Relaxed structures from a DFT study of these cases:
- tricarbonyl(trimethylenemethane)ruthenium adsorbed on a full inhibitor layer of 1,2,4-triazole (bound by triazole → C2H2N3* + ½ H2; 5.6 per nm²) on bare TiN(100)
- the reaction [C2H2N3]* + Ru(tmm)(CO)3 → [C2H2N3]Ru(tmm)(CO)2* + CO (Ru(tmm)(CO)3 = tricarbonyl(trimethylenemethane)ruthenium) at a full inhibitor layer of 1,2,4-triazole (bound by triazole → C2H2N3* + ½ H2; 5.6 per nm²) on bare TiN(100)
- the reaction Ru(tmm)(CO)3 → Ru(tmm)(CO)2* + CO* (Ru(tmm)(CO)3 = tricarbonyl(trimethylenemethane)ruthenium) at a full inhibitor layer of 1,2,4-triazole (bound by triazole → C2H2N3* + ½ H2; 5.6 per nm²) on bare TiN(100)
- tricarbonyl(trimethylenemethane)ruthenium adsorbed on a full inhibitor layer of 1,2,4-triazole (bound by triazole → C2H2N3* + ½ H2; 5.6 per nm²), less one molecule per cell, on bare TiN(100)
- the reaction [C2H2N3]* + Ru(tmm)(CO)3 → [C2H2N3]Ru(tmm)(CO)2* + CO (Ru(tmm)(CO)3 = tricarbonyl(trimethylenemethane)ruthenium) at a full inhibitor layer of 1,2,4-triazole (bound by triazole → C2H2N3* + ½ H2; 5.6 per nm²), less one molecule per cell, on bare TiN(100)
- the reaction Ru(tmm)(CO)3 → Ru(tmm)(CO)2* + CO* (Ru(tmm)(CO)3 = tricarbonyl(trimethylenemethane)ruthenium) at a full inhibitor layer of 1,2,4-triazole (bound by triazole → C2H2N3* + ½ H2; 5.6 per nm²), less one molecule per cell, on bare TiN(100)

They can include metastable forms and reference structures, such as a clean host or a free molecule. Learned potentials proposed many of the starting structures, and made any amorphous part.

A slab (C27H26N110O3RuTi80), relaxed in r2SCAN+rVV10 with the first 80 atoms held:
247
Lattice="13.3585 0 0 0 13.3585 0 0 0 30" pbc="T T F"
N 0 0 6
N 6.679 0 6
Ti 4.676 0.668 6
Ti 11.355 0.668 6
N 2.672 1.336 6
N 9.351 1.336 6
Ti 0.668 2.004 6
Ti 7.347 2.004 6
N 5.343 2.672 6
N 12.023 2.672 6
Ti 3.34 3.34 6
Ti 10.019 3.34 6
N 1.336 4.008 6
N 8.015 4.008 6
Ti 6.011 4.676 6
Ti 12.691 4.676 6
N 4.008 5.343 6
N 10.687 5.343 6
Ti 2.004 6.011 6
Ti 8.683 6.011 6
N 0 6.679 6
N 6.679 6.679 6
Ti 4.676 7.347 6
Ti 11.355 7.347 6
N 2.672 8.015 6
N 9.351 8.015 6
Ti 0.668 8.683 6
Ti 7.347 8.683 6
N 5.343 9.351 6
N 12.023 9.351 6
Ti 3.34 10.019 6
Ti 10.019 10.019 6
N 1.336 10.687 6
N 8.015 10.687 6
Ti 6.011 11.355 6
Ti 12.691 11.355 6
N 4.008 12.023 6
N 10.687 12.023 6
Ti 2.004 12.691 6
Ti 8.683 12.691 6
Ti 0 0 8.112
Ti 6.679 0 8.112
N 4.676 0.668 8.112
N 11.355 0.668 8.112
Ti 2.672 1.336 8.112
Ti 9.351 1.336 8.112
N 0.668 2.004 8.112
N 7.347 2.004 8.112
Ti 5.343 2.672 8.112
Ti 12.023 2.672 8.112
N 3.34 3.34 8.112
N 10.019 3.34 8.112
Ti 1.336 4.008 8.112
Ti 8.015 4.008 8.112
N 6.011 4.676 8.112
N 12.691 4.676 8.112
Ti 4.008 5.343 8.112
Ti 10.687 5.343 8.112
N 2.004 6.011 8.112
N 8.683 6.011 8.112
Ti 0 6.679 8.112
Ti 6.679 6.679 8.112
N 4.676 7.347 8.112
N 11.355 7.347 8.112
Ti 2.672 8.015 8.112
Ti 9.351 8.015 8.112
N 0.668 8.683 8.112
N 7.347 8.683 8.112
Ti 5.343 9.351 8.112
Ti 12.023 9.351 8.112
N 3.34 10.019 8.112
N 10.019 10.019 8.112
Ti 1.336 10.687 8.112
Ti 8.015 10.687 8.112
N 6.011 11.355 8.112
N 12.691 11.355 8.112
Ti 4.008 12.023 8.112
Ti 10.687 12.023 8.112
N 2.004 12.691 8.112
N 8.683 12.691 8.112
Ti 4.671 0.675 10.229
Ti 11.353 0.67 10.215
Ti 0.676 2.011 10.22
Ti 7.356 1.991 10.229
N 12.022 2.675 10.25
Ti 3.357 3.349 10.225
Ti 6.026 4.674 10.219
Ti 12.692 4.674 10.24
N 6.686 6.673 10.249
Ti 4.667 7.349 10.215
Ti 0.669 8.678 10.247
Ti 7.34 8.671 10.223
N 5.331 9.352 10.248
Ti 3.319 10.035 10.237
Ti 10.025 10.012 10.232
Ti 6.001 11.342 10.231
Ti 12.691 11.366 10.226
N 10.679 12.021 10.246
Ti 8.666 12.675 10.224
N 0.004 0.006 10.252
N 2.676 1.342 10.257
N 9.35 1.331 10.251
N 5.354 2.67 10.251
Ti 10.02 3.345 10.254
N 1.346 4.015 10.257
N 8.026 4.002 10.262
N 4.009 5.348 10.252
N 10.692 5.344 10.276
Ti 2 6.017 10.25
Ti 8.698 6.007 10.257
N -0.001 6.677 10.27
Ti 11.355 7.348 10.252
N 2.666 8.02 10.262
N 9.349 8.012 10.265
N 12.027 9.353 10.259
N 1.326 10.694 10.267
N 8.011 10.673 10.254
N 4.003 12.03 10.263
Ti 2.005 12.698 10.255
N 6.67 13.349 10.253
N 11.342 0.664 12.198
N 0.684 2.011 12.202
N 6.027 4.665 12.2
N 4.666 7.355 12.194
N 4.663 0.718 12.277
N 7.37 1.941 12.271
N 3.405 3.375 12.267
N 12.718 4.629 12.29
N 11.339 7.394 12.309
N 0.685 8.652 12.305
N 7.296 8.652 12.273
N 10.052 10.041 12.29
N 3.307 10.075 12.279
N 6.017 11.302 12.286
N 12.663 11.409 12.272
N 8.63 12.648 12.275
Ti -0.001 0.026 12.383
Ti 9.348 1.308 12.362
Ti 2.68 1.353 12.382
Ti 5.374 2.683 12.377
Ti 12.019 2.668 12.373
N 10.028 3.323 12.429
Ti 1.362 4.008 12.379
Ti 8.037 3.995 12.387
Ti 10.691 5.344 12.406
Ti 4.02 5.359 12.387
N 2.015 6.012 12.437
N 8.682 6.01 12.436
Ti 0.005 6.665 12.394
Ti 6.684 6.664 12.374
Ti 2.666 8.025 12.392
Ti 9.344 8.018 12.386
Ti 5.324 9.341 12.37
Ti 12.026 9.361 12.376
Ti 1.313 10.717 12.395
Ti 8.006 10.66 12.369
Ti 3.994 12.035 12.383
Ti 10.672 12.023 12.354
N 1.996 12.713 12.446
Ti 6.667 13.33 12.367
N 5.984 6.327 14.349
N 9.661 0.552 14.388
N 12.987 0.751 14.379
N 12.371 1.983 14.354
N 2.393 2.101 14.399
N 6.115 2.995 14.408
N 1.764 3.325 14.391
N 7.355 3.595 14.384
N 4.75 5.718 14.379
N 11.417 5.702 14.443
N 12.659 6.296 14.428
N 3.374 8.441 14.397
N 8.968 8.725 14.416
N 4.622 9.028 14.381
N 12.69 9.74 14.404
N 8.343 9.952 14.411
N 0.548 10.389 14.432
N 4.717 12.399 14.406
N 10.282 12.68 14.4
N 5.962 12.99 14.404
C 12.24 2.344 15.631
C 6.323 6.511 15.626
C 13.17 0.479 15.672
C 9.464 0.871 15.655
C 2.639 1.842 15.685
C 5.864 2.762 15.699
C 1.683 3.69 15.672
C 7.734 3.671 15.659
C 4.458 5.587 15.676
C 11.088 5.615 15.734
C 12.961 6.512 15.709
C 3.007 8.446 15.679
C 9.139 8.42 15.703
C 4.891 9.325 15.654
C 12.366 9.532 15.682
C 8.199 10.28 15.696
C 0.839 10.52 15.727
C 4.402 12.249 15.691
C 10.408 12.346 15.679
C 6.276 13.153 15.69
H 11.794 3.278 15.933
H 7.249 6.979 15.918
H 7.197 0.253 16.015
H 3.122 0.934 16.011
H 8.999 1.786 15.981
H 4.949 2.312 16.044
H 8.673 4.102 15.963
H 1.202 4.604 15.982
H 3.551 5.12 16.024
H 0.523 6.977 16.018
H 9.606 7.503 16.028
H 2.062 8.057 16.015
H 11.459 9.031 15.978
H 5.817 9.783 15.96
H 7.741 11.205 16.012
H 10.877 11.44 16.026
H 3.484 11.788 16.015
H 0.265 12.921 16.017
H 10.156 5.199 16.08
H 1.746 10.982 16.078
N 12.722 1.439 16.483
N 2.228 2.807 16.511
N 6.849 3.156 16.513
N 5.406 6.065 16.484
N 3.91 8.991 16.495
N 8.676 9.356 16.537
N 13.272 10.006 16.543
N 5.338 12.703 16.529
N 9.906 13.283 16.499
N 12.017 6.104 16.56
C 8.429 5.841 18.209
O 10.234 3.197 18.252
C 10.163 2.056 18.43
H 7.167 12.973 18.384
Ru 9.99 0.196 18.643
H 8.675 10.997 18.585
C 11.831 13.149 18.851
C 7.783 0.119 19.12
O 12.927 12.873 19.054
O 8.122 5.747 19.285
C 9.235 11.549 19.33
H 7.387 1.05 19.507
H 9.96 10.973 19.892
C 8.638 12.689 19.948
C 9.532 0.098 20.772
H 9.175 1.029 21.194
H 10.273 12.929 21.36

A slab (C26H26N110O2RuTi80), relaxed in r2SCAN+rVV10 with the first 80 atoms held:
245
Lattice="13.3585 0 0 0 13.3585 0 0 0 30" pbc="T T F"
N 0 0 6
N 6.679 0 6
Ti 4.676 0.668 6
Ti 11.355 0.668 6
N 2.672 1.336 6
N 9.351 1.336 6
Ti 0.668 2.004 6
Ti 7.347 2.004 6
N 5.343 2.672 6
N 12.023 2.672 6
Ti 3.34 3.34 6
Ti 10.019 3.34 6
N 1.336 4.008 6
N 8.015 4.008 6
Ti 6.011 4.676 6
Ti 12.691 4.676 6
N 4.008 5.343 6
N 10.687 5.343 6
Ti 2.004 6.011 6
Ti 8.683 6.011 6
N 0 6.679 6
N 6.679 6.679 6
Ti 4.676 7.347 6
Ti 11.355 7.347 6
N 2.672 8.015 6
N 9.351 8.015 6
Ti 0.668 8.683 6
Ti 7.347 8.683 6
N 5.343 9.351 6
N 12.023 9.351 6
Ti 3.34 10.019 6
Ti 10.019 10.019 6
N 1.336 10.687 6
N 8.015 10.687 6
Ti 6.011 11.355 6
Ti 12.691 11.355 6
N 4.008 12.023 6
N 10.687 12.023 6
Ti 2.004 12.691 6
Ti 8.683 12.691 6
Ti 0 0 8.112
Ti 6.679 0 8.112
N 4.676 0.668 8.112
N 11.355 0.668 8.112
Ti 2.672 1.336 8.112
Ti 9.351 1.336 8.112
N 0.668 2.004 8.112
N 7.347 2.004 8.112
Ti 5.343 2.672 8.112
Ti 12.023 2.672 8.112
N 3.34 3.34 8.112
N 10.019 3.34 8.112
Ti 1.336 4.008 8.112
Ti 8.015 4.008 8.112
N 6.011 4.676 8.112
N 12.691 4.676 8.112
Ti 4.008 5.343 8.112
Ti 10.687 5.343 8.112
N 2.004 6.011 8.112
N 8.683 6.011 8.112
Ti 0 6.679 8.112
Ti 6.679 6.679 8.112
N 4.676 7.347 8.112
N 11.355 7.347 8.112
Ti 2.672 8.015 8.112
Ti 9.351 8.015 8.112
N 0.668 8.683 8.112
N 7.347 8.683 8.112
Ti 5.343 9.351 8.112
Ti 12.023 9.351 8.112
N 3.34 10.019 8.112
N 10.019 10.019 8.112
Ti 1.336 10.687 8.112
Ti 8.015 10.687 8.112
N 6.011 11.355 8.112
N 12.691 11.355 8.112
Ti 4.008 12.023 8.112
Ti 10.687 12.023 8.112
N 2.004 12.691 8.112
N 8.683 12.691 8.112
Ti 4.671 0.675 10.228
Ti 11.353 0.671 10.215
Ti 0.676 2.011 10.22
Ti 7.356 1.991 10.229
Ti 3.357 3.349 10.225
Ti 6.027 4.674 10.219
Ti 12.692 4.674 10.24
Ti 2 6.017 10.25
Ti 4.668 7.349 10.215
Ti 0.669 8.678 10.247
Ti 7.34 8.671 10.223
N 5.331 9.352 10.248
Ti 3.319 10.035 10.237
Ti 10.025 10.012 10.232
Ti 6.002 11.341 10.23
Ti 12.691 11.366 10.226
N 10.679 12.021 10.247
Ti 8.666 12.675 10.224
N 0.004 0.006 10.252
N 2.676 1.342 10.257
N 9.35 1.331 10.25
N 5.354 2.67 10.25
N 12.022 2.675 10.25
Ti 10.02 3.345 10.255
N 1.346 4.015 10.257
N 8.026 4.002 10.263
N 4.009 5.348 10.252
N 10.692 5.343 10.277
Ti 8.697 6.007 10.258
N -0.001 6.677 10.27
N 6.686 6.673 10.25
Ti 11.354 7.348 10.252
N 2.666 8.021 10.262
N 9.349 8.012 10.265
N 12.027 9.353 10.259
N 1.326 10.694 10.267
N 8.011 10.673 10.254
N 4.003 12.03 10.262
Ti 2.005 12.698 10.255
N 6.67 13.349 10.253
N 11.341 0.663 12.197
N 0.684 2.011 12.202
N 6.027 4.666 12.2
N 4.666 7.355 12.194
N 4.663 0.718 12.276
N 7.37 1.942 12.272
N 3.405 3.375 12.266
N 12.719 4.629 12.29
N 11.338 7.393 12.309
N 0.685 8.652 12.305
N 7.296 8.652 12.273
N 10.052 10.042 12.291
N 3.307 10.075 12.279
N 6.017 11.302 12.286
N 12.663 11.409 12.271
N 8.63 12.647 12.274
Ti 0 0.024 12.382
Ti 9.347 1.31 12.36
Ti 2.679 1.354 12.383
Ti 5.374 2.681 12.375
Ti 12.021 2.667 12.374
N 10.028 3.323 12.43
Ti 1.362 4.01 12.379
Ti 8.036 3.996 12.39
Ti 10.691 5.342 12.405
Ti 4.02 5.358 12.386
N 2.016 6.012 12.436
N 8.682 6.01 12.438
Ti 0.004 6.667 12.393
Ti 6.683 6.664 12.377
Ti 2.667 8.024 12.393
Ti 9.344 8.017 12.386
Ti 5.324 9.342 12.369
Ti 12.025 9.363 12.377
Ti 1.314 10.716 12.394
Ti 8.006 10.66 12.368
Ti 3.994 12.036 12.383
Ti 10.672 12.024 12.355
N 1.996 12.713 12.445
Ti 6.668 13.33 12.366
N 9.656 0.558 14.384
N 12.989 0.742 14.375
N 12.375 1.974 14.355
N 2.389 2.103 14.399
N 6.109 2.991 14.402
N 1.762 3.328 14.39
N 7.345 3.599 14.393
N 4.748 5.713 14.374
N 11.422 5.696 14.446
N 5.979 6.329 14.358
N 12.657 6.304 14.427
N 3.379 8.44 14.399
N 8.969 8.723 14.415
N 4.623 9.034 14.379
N 12.69 9.744 14.405
N 8.341 9.949 14.412
N 0.551 10.388 14.431
N 4.715 12.402 14.405
N 10.278 12.687 14.402
N 5.963 12.988 14.404
C 9.448 0.881 15.648
C 12.237 2.325 15.635
C 6.294 6.527 15.64
C 4.889 9.343 15.65
C 13.164 0.459 15.668
C 2.62 1.838 15.687
C 5.843 2.755 15.689
C 1.668 3.687 15.672
C 7.705 3.679 15.674
C 4.436 5.591 15.667
C 11.107 5.591 15.739
C 12.966 6.514 15.707
C 9.152 8.424 15.702
C 3.01 8.454 15.68
C 12.368 9.539 15.683
C 8.207 10.28 15.697
C 0.844 10.518 15.725
C 4.397 12.258 15.691
C 10.394 12.357 15.684
C 6.276 13.153 15.689
H 11.791 3.258 15.941
H 7.208 7.012 15.943
H 7.198 0.249 16.014
H 3.098 0.927 16.015
H 8.979 1.795 15.968
H 4.927 2.297 16.021
H 8.638 4.114 15.99
H 1.184 4.6 15.982
H 3.526 5.122 16.003
H 0.524 6.989 16.012
H 9.634 7.513 16.023
H 2.068 8.062 16.02
H 11.458 9.043 15.982
H 5.813 9.809 15.953
H 7.748 11.205 16.013
H 10.861 11.452 16.037
H 3.477 11.803 16.015
H 0.256 12.899 16.009
H 10.19 5.142 16.085
H 1.754 10.976 16.075
N 12.713 1.414 16.483
N 2.203 2.8 16.513
N 6.813 3.155 16.515
N 5.366 6.084 16.486
N 3.909 9.012 16.493
N 8.694 9.362 16.537
N 13.277 10.009 16.542
N 5.334 12.71 16.528
N 9.883 13.295 16.498
N 12.035 6.085 16.562
O 10.26 3.207 18.215
C 10.177 2.07 18.411
H 7.118 13.093 18.39
Ru 9.962 0.215 18.639
H 8.554 11.067 18.593
C 11.793 13.121 18.852
C 7.755 0.22 19.121
O 12.882 12.821 19.057
C 9.137 11.599 19.336
H 7.397 1.167 19.504
H 9.839 10.996 19.898
C 8.583 12.763 19.951
C 9.506 0.142 20.77
H 9.185 1.087 21.189
H 10.229 12.948 21.358

A slab (C25H24N107O3RuTi80), relaxed in r2SCAN+rVV10 with the first 80 atoms held:
240
Lattice="13.3585 0 0 0 13.3585 0 0 0 27.5" pbc="T T F"
N 0 0 6
N 6.679 0 6
Ti 4.676 0.668 6
Ti 11.355 0.668 6
N 2.672 1.336 6
N 9.351 1.336 6
Ti 0.668 2.004 6
Ti 7.347 2.004 6
N 5.343 2.672 6
N 12.023 2.672 6
Ti 3.34 3.34 6
Ti 10.019 3.34 6
N 1.336 4.008 6
N 8.015 4.008 6
Ti 6.011 4.676 6
Ti 12.691 4.676 6
N 4.008 5.343 6
N 10.687 5.343 6
Ti 2.004 6.011 6
Ti 8.683 6.011 6
N 0 6.679 6
N 6.679 6.679 6
Ti 4.676 7.347 6
Ti 11.355 7.347 6
N 2.672 8.015 6
N 9.351 8.015 6
Ti 0.668 8.683 6
Ti 7.347 8.683 6
N 5.343 9.351 6
N 12.023 9.351 6
Ti 3.34 10.019 6
Ti 10.019 10.019 6
N 1.336 10.687 6
N 8.015 10.687 6
Ti 6.011 11.355 6
Ti 12.691 11.355 6
N 4.008 12.023 6
N 10.687 12.023 6
Ti 2.004 12.691 6
Ti 8.683 12.691 6
Ti 0 0 8.112
Ti 6.679 0 8.112
N 4.676 0.668 8.112
N 11.355 0.668 8.112
Ti 2.672 1.336 8.112
Ti 9.351 1.336 8.112
N 0.668 2.004 8.112
N 7.347 2.004 8.112
Ti 5.343 2.672 8.112
Ti 12.023 2.672 8.112
N 3.34 3.34 8.112
N 10.019 3.34 8.112
Ti 1.336 4.008 8.112
Ti 8.015 4.008 8.112
N 6.011 4.676 8.112
N 12.691 4.676 8.112
Ti 4.008 5.343 8.112
Ti 10.687 5.343 8.112
N 2.004 6.011 8.112
N 8.683 6.011 8.112
Ti 0 6.679 8.112
Ti 6.679 6.679 8.112
N 4.676 7.347 8.112
N 11.355 7.347 8.112
Ti 2.672 8.015 8.112
Ti 9.351 8.015 8.112
N 0.668 8.683 8.112
N 7.347 8.683 8.112
Ti 5.343 9.351 8.112
Ti 12.023 9.351 8.112
N 3.34 10.019 8.112
N 10.019 10.019 8.112
Ti 1.336 10.687 8.112
Ti 8.015 10.687 8.112
N 6.011 11.355 8.112
N 12.691 11.355 8.112
Ti 4.008 12.023 8.112
Ti 10.687 12.023 8.112
N 2.004 12.691 8.112
N 8.683 12.691 8.112
N 0.006 0.005 10.248
Ti 4.669 0.671 10.236
Ti 11.35 0.672 10.215
Ti 0.676 2.012 10.221
Ti 7.358 1.99 10.235
Ti 3.359 3.35 10.224
Ti 6.028 4.675 10.22
Ti 12.686 4.669 10.238
N 4.009 5.348 10.247
Ti 1.991 5.996 10.237
Ti 4.685 7.336 10.204
N 2.665 8.02 10.239
Ti 0.643 8.683 10.223
Ti 7.353 8.67 10.225
Ti 10.029 10.017 10.232
Ti 3.32 10.053 10.244
Ti 6.009 11.356 10.226
Ti 12.697 11.368 10.229
N 10.682 12.023 10.247
Ti 8.669 12.679 10.225
N 2.676 1.343 10.262
N 9.351 1.332 10.259
N 5.355 2.67 10.253
N 12.021 2.672 10.257
Ti 10.021 3.344 10.26
N 1.343 4.008 10.251
N 8.026 4.002 10.265
N 10.689 5.342 10.28
Ti 8.691 6.007 10.267
N 6.687 6.675 10.251
N 13.352 6.675 10.257
Ti 11.347 7.346 10.252
N 9.351 8.012 10.266
N 5.333 9.353 10.252
N 12.02 9.356 10.259
N 1.329 10.692 10.26
N 8.013 10.675 10.251
N 4.006 12.031 10.26
Ti 2.008 12.696 10.253
N 6.672 13.354 10.257
N 11.345 0.664 12.2
N 0.685 2.009 12.207
N 6.02 4.677 12.208
N 4.648 7.389 12.237
Ti 2.661 8.015 12.223
N 4.665 0.725 12.282
N 7.369 1.944 12.283
N 3.401 3.376 12.273
N 12.718 4.628 12.289
N 11.338 7.394 12.309
N 0.672 8.643 12.27
N 7.301 8.652 12.267
Ti 5.31 9.353 12.281
N 10.052 10.047 12.294
N 6.02 11.31 12.278
N 12.672 11.405 12.285
N 8.629 12.649 12.272
Ti 0.013 0.008 12.374
Ti 9.35 1.316 12.388
Ti 2.678 1.371 12.393
Ti 5.372 2.686 12.378
Ti 12.032 2.652 12.391
N 10.031 3.322 12.44
Ti 1.356 4.016 12.372
Ti 8.033 4.003 12.387
Ti 10.698 5.339 12.409
Ti 4.011 5.364 12.365
N 2.009 6.019 12.408
N 8.681 6.013 12.445
Ti 0 6.675 12.373
Ti 6.67 6.676 12.374
Ti 9.349 8.016 12.388
Ti 12.026 9.377 12.379
N 3.323 10.017 12.396
Ti 1.332 10.689 12.377
Ti 8.007 10.656 12.363
Ti 3.993 12.033 12.374
Ti 10.674 12.033 12.366
N 2.002 12.709 12.43
Ti 6.671 13.324 12.377
N 9.657 0.553 14.406
N 13.01 0.677 14.362
N 12.407 1.913 14.387
N 2.362 2.147 14.429
N 6.1 3.031 14.414
N 1.736 3.371 14.38
N 7.347 3.612 14.387
N 4.68 5.782 14.37
N 12.691 6.325 14.408
N 5.926 6.366 14.373
N 8.989 8.738 14.417
N 12.732 9.756 14.434
N 8.305 9.931 14.399
N 0.654 10.257 14.389
N 4.684 12.424 14.367
N 10.275 12.682 14.38
N 5.953 12.951 14.431
N 11.464 5.706 14.454
O 5.089 9.356 14.898
C 13.115 0.303 15.639
C 1.104 10.197 15.64
C 10.281 12.257 15.644
C 4.229 12.43 15.612
C 9.354 0.762 15.688
C 2.533 1.9 15.731
C 12.207 2.177 15.679
C 5.837 2.821 15.706
C 1.582 3.748 15.65
C 7.722 3.696 15.662
C 4.362 5.619 15.655
C 6.25 6.498 15.658
C 13.031 6.553 15.677
C 9.131 8.433 15.707
C 12.514 9.47 15.72
C 8.078 10.234 15.675
C 6.151 13.217 15.725
C 11.18 5.608 15.753
H 3.229 12.106 15.849
H 1.092 4.668 15.926
H 2.113 10.472 15.896
H 10.718 11.315 15.935
H 0.186 12.714 15.932
H 8.865 1.66 16.03
H 4.912 2.388 16.049
H 11.76 3.099 16.017
H 8.673 4.114 15.951
H 3.439 5.163 15.973
H 7.18 6.946 15.972
H 0.594 7.043 15.955
H 9.648 7.545 16.037
C 4.88 9.396 16.043
H 7.548 11.126 15.971
H 7.07 0.275 16.102
H 3.001 1.003 16.1
H 10.268 5.16 16.114
H 11.582 9.057 16.073
N 12.63 1.207 16.492
N 2.077 2.872 16.525
N 6.825 3.209 16.519
N 5.308 6.05 16.491
N 8.58 9.333 16.529
N 0.205 9.729 16.511
N 5.105 12.908 16.5
N 9.71 13.115 16.493
N 12.119 6.12 16.554
O 2.396 7.117 17.663
C 3.162 7.964 17.735
Ru 4.45 9.372 17.899
H 7.024 8.159 18.042
C 3.22 10.833 18.078
H 7.036 10.578 18.196
O 2.515 11.711 18.276
C 6.151 8.125 18.679
C 6.151 10.53 18.816
H 5.821 7.152 19.016
H 5.829 11.456 19.274
C 5.847 9.286 19.451
C 4.594 9.242 20.135
H 4.243 8.294 20.525
H 4.241 10.13 20.644
